Relaxed structures: P-6m2 NbN(10-12) on I-4 Ni3P(110)

3 cells of NbN(10-12) on 2 of Ni3P(110), with [22-4-3] along [1-1-1]; the film is strained by +3.9% and +0.3% in the plane and −0.9% along its normal. The learned potential PET-MAD placed the film on the substrate, for up to three pairs of terminations. DFT then relaxed up to 6 Å on each side of the interface, with the rest of the substrate held and the rest of the film rigid, and the same atoms of each slab alone.

The interface (30 N, 30 Nb, 48 Ni and 16 P atoms), relaxed in r2SCAN+rVV10:
124
Lattice="-2.1585 6.2539 0 -8.6339 0 0 0 0 38.4" pbc="T T F"
Ni -8.613 2.955 7.135
Ni -4.296 2.955 7.135
Ni -9.598 5.364 7.091
Ni -5.281 5.364 7.091
P -7.447 4.735 7.262
P -3.13 4.735 7.262
Ni -5.373 0.662 7.371
Ni -1.056 0.662 7.371
P -7.516 1.201 7.685
P -3.199 1.201 7.685
Ni -6.378 3.033 8.165
Ni -2.061 3.033 8.165
Ni -8.65 4.324 9.218
Ni -4.333 4.324 9.218
Ni -6.467 5.585 9.159
Ni -2.15 5.585 9.159
Ni -8.645 1.933 9.522
Ni -4.328 1.933 9.522
Ni -6.489 0.707 9.65
Ni -2.172 0.707 9.65
Ni -6.433 3.341 10.551
Ni -2.116 3.341 10.551
P -7.64 5.221 10.882
P -3.323 5.221 10.882
P -7.477 1.642 11.413
P -3.16 1.642 11.413
Ni -9.792 5.622 11.46
Ni -5.475 5.622 11.46
Ni -5.295 1.045 11.837
Ni -0.979 1.045 11.837
Ni -8.655 3.453 11.779
Ni -4.338 3.453 11.779
Ni -2.172 2.822 13.136
Ni -7.511 5.229 13.148
Ni -3.106 5.205 13.126
Ni -6.519 2.812 13.157
Ni -7.615 0.654 13.506
P -5.331 4.6 13.489
Ni -3.353 0.647 13.553
P -9.631 4.639 13.617
P -1.175 1.075 14.051
P -5.436 1.003 14.167
Ni -4.296 2.902 14.412
Ni -8.643 2.943 14.507
Ni -4.307 5.512 15.218
Ni -6.589 4.357 15.338
Ni -2.188 4.235 15.42
Ni -8.688 5.623 15.424
Ni -6.655 1.928 15.591
Ni -8.672 0.554 15.751
Ni -2.207 1.882 15.799
Ni -4.337 0.702 16.09
Ni -4.192 3.138 16.759
Ni -8.747 3.508 16.919
P -5.374 5.104 17.029
P -0.864 1.547 17.501
Ni -6.423 3.238 17.51
Ni -3.164 5.37 17.47
Ni -7.248 0.705 17.698
Ni -7.418 5.516 17.895
P -5.077 1.546 18.152
Ni -2.325 3.16 18.236
Ni -2.981 0.67 18.352
P -9.568 4.881 18.461
Nb -4.768 4.42 19.513
Nb -0.483 0.288 19.638
Nb -7.021 2.451 19.653
N -2.544 0.226 20.404
N -6.824 4.406 20.517
N -8.985 2.321 20.552
Nb -4.088 1.791 20.672
Nb -1.921 3.862 20.741
Nb -8.423 5.929 20.672
N -4.108 3.857 21.543
N -6.263 1.791 21.563
N -10.568 5.943 21.603
Nb -1.422 1.256 22.045
Nb -5.73 5.425 22.007
Nb -7.883 3.351 22.07
N -3.563 1.256 22.823
N -7.877 5.433 22.826
N -1.41 3.338 22.861
Nb -7.303 0.698 23.232
Nb -5.146 2.786 23.225
Nb -2.995 4.871 23.233
N -0.821 0.69 24.074
N -7.291 2.774 24.081
N -5.142 4.863 24.058
Nb -4.603 0.175 24.487
Nb -2.449 2.258 24.497
Nb -8.925 4.346 24.502
N -6.744 0.161 25.314
N -4.585 2.245 25.314
N -2.427 4.33 25.314
Nb -8.359 1.715 25.724
Nb -6.2 3.799 25.724
Nb -4.042 5.884 25.724
N -1.855 1.7 26.524
N -8.331 3.785 26.524
N -6.172 5.87 26.524
Nb -5.648 1.187 26.978
Nb -3.49 3.271 26.978
Nb -9.965 5.356 26.978
N -7.781 1.167 27.828
N -5.622 3.252 27.828
N -3.464 5.336 27.828
Nb -2.904 0.626 28.177
Nb -9.379 2.711 28.177
Nb -7.221 4.796 28.177
N -5.044 0.608 28.931
N -2.885 2.693 28.931
N -9.361 4.777 28.931
Nb -0.246 0.141 29.569
Nb -6.721 2.226 29.569
Nb -4.563 4.311 29.569
N -2.354 0.115 30.16
N -8.829 2.2 30.16
N -6.671 4.284 30.16
Nb -3.934 1.573 30.644
Nb -1.776 3.657 30.644
Nb -8.251 5.742 30.644
N -5.725 1.246 31.359
N -3.566 3.33 31.359
N -10.042 5.415 31.359

The strained slab of P-6m2 NbN(10-12) alone (30 N and 30 Nb atoms), relaxed in r2SCAN+rVV10:
60
Lattice="-2.1585 6.2539 0 -8.6339 0 0 0 0 25.6" pbc="T T F"
Nb -0.352 0.24 6.945
Nb -6.827 2.324 6.945
Nb -4.669 4.409 6.945
N -2.514 0.206 7.751
N -8.989 2.291 7.751
N -6.831 4.375 7.751
Nb -4.119 1.767 8.025
Nb -1.96 3.852 8.025
Nb -8.436 5.936 8.025
N -6.289 1.775 8.886
N -4.13 3.86 8.886
N -10.606 5.944 8.886
Nb -1.419 1.241 9.315
Nb -7.894 3.326 9.315
Nb -5.736 5.41 9.315
N -3.578 1.241 10.132
N -1.419 3.325 10.132
N -7.895 5.41 10.132
Nb -7.322 0.685 10.541
Nb -5.164 2.77 10.541
Nb -3.005 4.854 10.541
N -0.84 0.677 11.373
N -7.315 2.761 11.373
N -5.157 4.846 11.373
Nb -4.619 0.157 11.79
Nb -2.461 2.242 11.79
Nb -8.936 4.326 11.79
N -6.761 0.144 12.614
N -4.602 2.229 12.614
N -2.444 4.313 12.614
Nb -8.376 1.698 13.024
Nb -6.217 3.783 13.024
Nb -4.059 5.867 13.024
N -1.872 1.683 13.825
N -8.348 3.768 13.825
N -6.189 5.853 13.825
Nb -5.665 1.17 14.278
Nb -3.507 3.254 14.278
Nb -9.982 5.339 14.278
N -7.798 1.15 15.128
N -5.639 3.235 15.128
N -3.481 5.32 15.128
Nb -2.921 0.61 15.478
Nb -9.396 2.694 15.478
Nb -7.238 4.779 15.478
N -5.061 0.591 16.232
N -2.902 2.676 16.232
N -9.378 4.761 16.232
Nb -0.263 0.125 16.87
Nb -6.738 2.209 16.87
Nb -4.58 4.294 16.87
N -2.371 0.098 17.461
N -8.846 2.183 17.461
N -6.688 4.268 17.461
Nb -3.951 1.556 17.944
Nb -1.793 3.641 17.944
Nb -8.268 5.725 17.944
N -5.742 1.229 18.659
N -3.583 3.313 18.659
N -10.059 5.398 18.659

The interface (30 N, 30 Nb, 48 Ni and 16 P atoms), relaxed in r2SCAN+rVV10:
124
Lattice="-2.1585 6.2539 0 -8.6339 0 0 0 0 38.4" pbc="T T F"
Ni -9.598 5.364 7.219
Ni -5.281 5.364 7.219
Ni -8.613 2.955 7.263
Ni -4.296 2.955 7.263
P -7.447 4.735 7.391
P -3.13 4.735 7.391
Ni -5.373 0.662 7.5
Ni -1.056 0.662 7.5
P -7.516 1.201 7.814
P -3.199 1.201 7.814
Ni -6.378 3.033 8.294
Ni -2.061 3.033 8.294
Ni -8.65 4.324 9.347
Ni -4.333 4.324 9.347
Ni -6.467 5.585 9.287
Ni -2.15 5.585 9.287
Ni -8.645 1.933 9.65
Ni -4.328 1.933 9.65
Ni -6.489 0.707 9.778
Ni -2.172 0.707 9.778
Ni -6.433 3.341 10.679
Ni -2.116 3.341 10.679
P -7.64 5.221 11.011
P -3.323 5.221 11.011
P -7.477 1.642 11.541
P -3.16 1.642 11.541
Ni -9.792 5.622 11.588
Ni -5.475 5.622 11.588
Ni -8.655 3.453 11.907
Ni -4.338 3.453 11.907
Ni -5.295 1.045 11.966
Ni -0.979 1.045 11.966
Ni -6.487 2.821 13.279
Ni -2.182 2.829 13.297
Ni -7.471 5.223 13.285
Ni -3.145 5.223 13.272
Ni -7.642 0.659 13.647
Ni -3.322 0.658 13.64
P -9.637 4.638 13.69
P -5.317 4.622 13.673
P -5.454 1.061 14.213
P -1.174 1.08 14.231
Ni -8.598 2.942 14.554
Ni -4.276 2.946 14.604
Ni -4.32 5.582 15.42
Ni -6.522 4.342 15.537
Ni -8.642 5.587 15.486
Ni -2.202 4.335 15.556
Ni -6.567 1.954 15.801
Ni -8.644 0.681 15.973
Ni -4.303 0.661 16.006
Ni -2.177 1.983 15.957
Ni -8.632 3.377 16.934
Ni -4.17 3.394 17.005
P -9.828 5.158 17.332
P -5.459 5.208 17.3
P -5.373 1.669 17.624
P -0.937 1.628 17.787
Ni -3.331 5.68 17.798
Ni -6.529 3.404 17.991
Ni -7.61 5.724 17.979
Ni -7.461 0.99 18.064
Ni -3.229 1.085 18.15
Ni -2.064 3.445 18.512
N -3.116 2.073 19.824
N -9.669 4.176 19.922
N -7.445 6.117 19.856
Nb -8.204 2.774 20.045
Nb -5.94 4.829 20.067
Nb -1.622 0.695 20.164
N -6.056 2.84 21.041
N -8.219 0.755 21.06
N -3.903 4.921 21.076
Nb -4.431 1.255 21.27
Nb -2.276 3.338 21.311
Nb -8.753 5.431 21.289
N -2.263 1.263 22.211
N -8.74 3.349 22.205
N -6.581 5.435 22.191
Nb -7.148 1.817 22.573
Nb -4.998 3.891 22.589
Nb -2.836 5.98 22.61
N -4.993 1.805 23.409
N -2.833 3.888 23.429
N -9.308 5.983 23.421
Nb -3.404 0.272 23.816
Nb -1.232 2.356 23.829
Nb -7.714 4.444 23.817
N -1.251 0.278 24.664
N -7.718 2.361 24.654
N -5.564 4.446 24.657
Nb -6.108 0.806 25.063
Nb -3.949 2.89 25.063
Nb -1.791 4.975 25.063
N -3.966 0.816 25.893
N -1.807 2.901 25.893
N -8.283 4.986 25.893
Nb -8.836 1.352 26.301
Nb -6.677 3.437 26.301
Nb -4.519 5.521 26.301
N -6.692 1.361 27.113
N -4.533 3.446 27.113
N -2.375 5.531 27.113
Nb -2.904 1.877 27.564
Nb -9.379 3.962 27.564
Nb -7.221 6.047 27.564
N -0.784 1.902 28.389
N -7.259 3.987 28.389
N -5.101 6.072 28.389
Nb -7.792 0.343 28.771
Nb -5.634 2.428 28.771
Nb -3.475 4.512 28.771
N -5.646 0.348 29.591
N -3.488 2.433 29.591
N -9.963 4.518 29.591
Nb -1.844 0.857 30.114
Nb -8.319 2.941 30.114
Nb -6.161 5.026 30.114
N -8.392 0.888 30.751
N -6.234 2.972 30.751
N -4.075 5.057 30.751
Nb -4.782 1.593 31.206
Nb -2.623 3.677 31.206
Nb -9.099 5.762 31.206

The strained slab of P-6m2 NbN(10-12) alone (30 N and 30 Nb atoms), relaxed in r2SCAN+rVV10:
60
Lattice="-2.1585 6.2539 0 -8.6339 0 0 0 0 25.6" pbc="T T F"
N -3.087 1.983 7.112
N -9.562 4.067 7.112
N -7.403 6.152 7.112
Nb -1.756 0.691 7.449
Nb -8.231 2.775 7.449
Nb -6.073 4.86 7.449
N -8.248 0.731 8.336
N -6.089 2.816 8.336
N -3.931 4.9 8.337
Nb -4.465 1.251 8.539
Nb -2.306 3.336 8.539
Nb -8.782 5.42 8.539
N -2.279 1.243 9.471
N -8.755 3.328 9.471
N -6.596 5.413 9.471
Nb -7.162 1.774 9.873
Nb -5.003 3.859 9.873
Nb -2.845 5.943 9.873
N -5.001 1.776 10.688
N -2.843 3.86 10.688
N -9.318 5.945 10.688
Nb -3.409 0.246 11.089
Nb -1.251 2.33 11.089
Nb -7.726 4.415 11.089
N -1.258 0.25 11.935
N -7.733 2.335 11.935
N -5.575 4.42 11.935
Nb -6.116 0.776 12.334
Nb -3.958 2.861 12.334
Nb -1.799 4.946 12.334
N -3.974 0.787 13.165
N -1.816 2.872 13.165
N -8.291 4.956 13.165
Nb -8.844 1.323 13.573
Nb -6.686 3.407 13.573
Nb -4.527 5.492 13.573
N -6.7 1.332 14.385
N -4.542 3.417 14.385
N -2.383 5.501 14.385
Nb -2.912 1.848 14.836
Nb -9.388 3.933 14.836
Nb -7.229 6.017 14.836
N -0.792 1.873 15.661
N -7.267 3.958 15.661
N -5.109 6.042 15.661
Nb -7.801 0.314 16.043
Nb -5.642 2.398 16.043
Nb -3.484 4.483 16.043
N -5.655 0.319 16.863
N -3.496 2.404 16.863
N -9.972 4.488 16.863
Nb -1.852 0.827 17.386
Nb -8.328 2.912 17.386
Nb -6.169 4.997 17.386
N -8.4 0.858 18.023
N -6.242 2.943 18.023
N -4.083 5.027 18.023
Nb -4.79 1.563 18.477
Nb -2.632 3.648 18.477
Nb -9.107 5.733 18.477
